Relaxed structures: F-43m AlP(110) on Fm-3m Rb2S(110)

2 cells of AlP(110) on 1 of Rb2S(110), with [001] along [1-10]; the film is strained by −0.1% and −0.1% in the plane and +0.2% along its normal. The learned potential PET-MAD placed the film on the substrate, for up to three pairs of terminations. DFT then relaxed up to 6 Å on each side of the interface, with the rest of the substrate held and the rest of the film rigid, and the same atoms of each slab alone.

The interface (20 Al, 20 P, 14 Rb and 7 S atoms), relaxed in r2SCAN+rVV10:
61
Lattice="5.4566 0 0 0 7.7169 0 0 0 50.4" pbc="T T F"
Rb 2.724 1.824 7.12
Rb 2.725 5.889 7.12
S 5.448 7.713 7.351
S 2.721 3.857 9.797
Rb 5.454 1.948 9.942
Rb 5.452 5.764 9.948
S 0 0 12.628
Rb 2.728 1.929 12.628
Rb 2.728 5.788 12.628
Rb 0 1.929 15.356
S 2.728 3.858 15.356
Rb 0 5.788 15.356
S 0 0 18.085
Rb 2.728 1.929 18.085
Rb 2.728 5.788 18.085
Rb 0.093 2.045 20.689
S 2.742 3.835 20.736
Rb 5.398 5.79 20.9
Rb 3.06 1.042 22.723
S 0.398 7.691 23.5
Rb 1.534 4.394 23.901
Al 5.076 0.199 25.614
P 3.694 2.169 25.633
P 3.667 6.019 25.649
Al 4.657 4.102 26.37
P 0.994 0.222 27.58
Al 2.408 2.095 27.608
Al 2.41 6.063 27.628
P 1.083 4.08 27.708
Al 5.139 0.226 29.569
P 3.748 2.145 29.581
Al 5.119 4.078 29.629
P 3.755 6.018 29.592
P 1.038 0.223 31.531
Al 2.402 2.152 31.531
P 1.038 4.081 31.531
Al 2.402 6.01 31.531
Al 5.13 0.223 33.466
P 3.766 2.152 33.466
Al 5.13 4.081 33.466
P 3.766 6.01 33.466
P 1.038 0.223 35.401
Al 2.402 2.152 35.401
P 1.038 4.081 35.401
Al 2.402 6.01 35.401
Al 5.13 0.223 37.336
P 3.766 2.152 37.336
Al 5.13 4.081 37.336
P 3.766 6.01 37.336
Al 2.387 2.154 39.245
Al 2.387 6.012 39.245
P 1.012 0.225 39.285
P 1.012 4.083 39.285
P 3.763 2.152 41.186
P 3.763 6.01 41.186
Al 5.132 0.222 41.278
Al 5.132 4.08 41.278
Al 1.993 2.153 42.697
Al 1.993 6.012 42.697
P 0.888 0.222 43.304
P 0.888 4.08 43.304

The strained slab of F-43m AlP(110) alone (20 Al and 20 P atoms), relaxed in r2SCAN+rVV10:
40
Lattice="5.4566 0 0 0 7.7169 0 0 0 32" pbc="T T F"
P 3.616 2.151 7.127
P 3.616 6.008 7.128
Al 4.722 0.223 7.737
Al 4.722 4.081 7.736
P 1.036 0.221 9.248
Al 2.404 2.15 9.156
P 1.036 4.079 9.248
Al 2.404 6.008 9.156
P 3.741 2.153 11.15
P 3.741 6.011 11.15
Al 5.117 0.223 11.191
Al 5.117 4.082 11.191
P 1.038 0.221 13.099
Al 2.403 2.151 13.099
P 1.038 4.08 13.099
Al 2.403 6.009 13.099
Al 5.131 0.221 15.034
P 3.767 2.151 15.034
Al 5.131 4.08 15.034
P 3.767 6.009 15.034
P 1.038 0.221 16.97
Al 2.403 2.151 16.97
P 1.038 4.08 16.97
Al 2.403 6.009 16.97
Al 5.131 0.221 18.905
P 3.767 2.151 18.905
Al 5.131 4.08 18.905
P 3.767 6.009 18.905
Al 2.388 2.153 20.813
Al 2.388 6.011 20.813
P 1.013 0.223 20.853
P 1.013 4.082 20.853
Al 5.132 0.22 22.846
P 3.764 2.15 22.754
Al 5.132 4.079 22.846
P 3.764 6.009 22.754
Al 1.994 2.152 24.265
Al 1.994 6.01 24.265
P 0.889 0.221 24.873
P 0.889 4.079 24.873
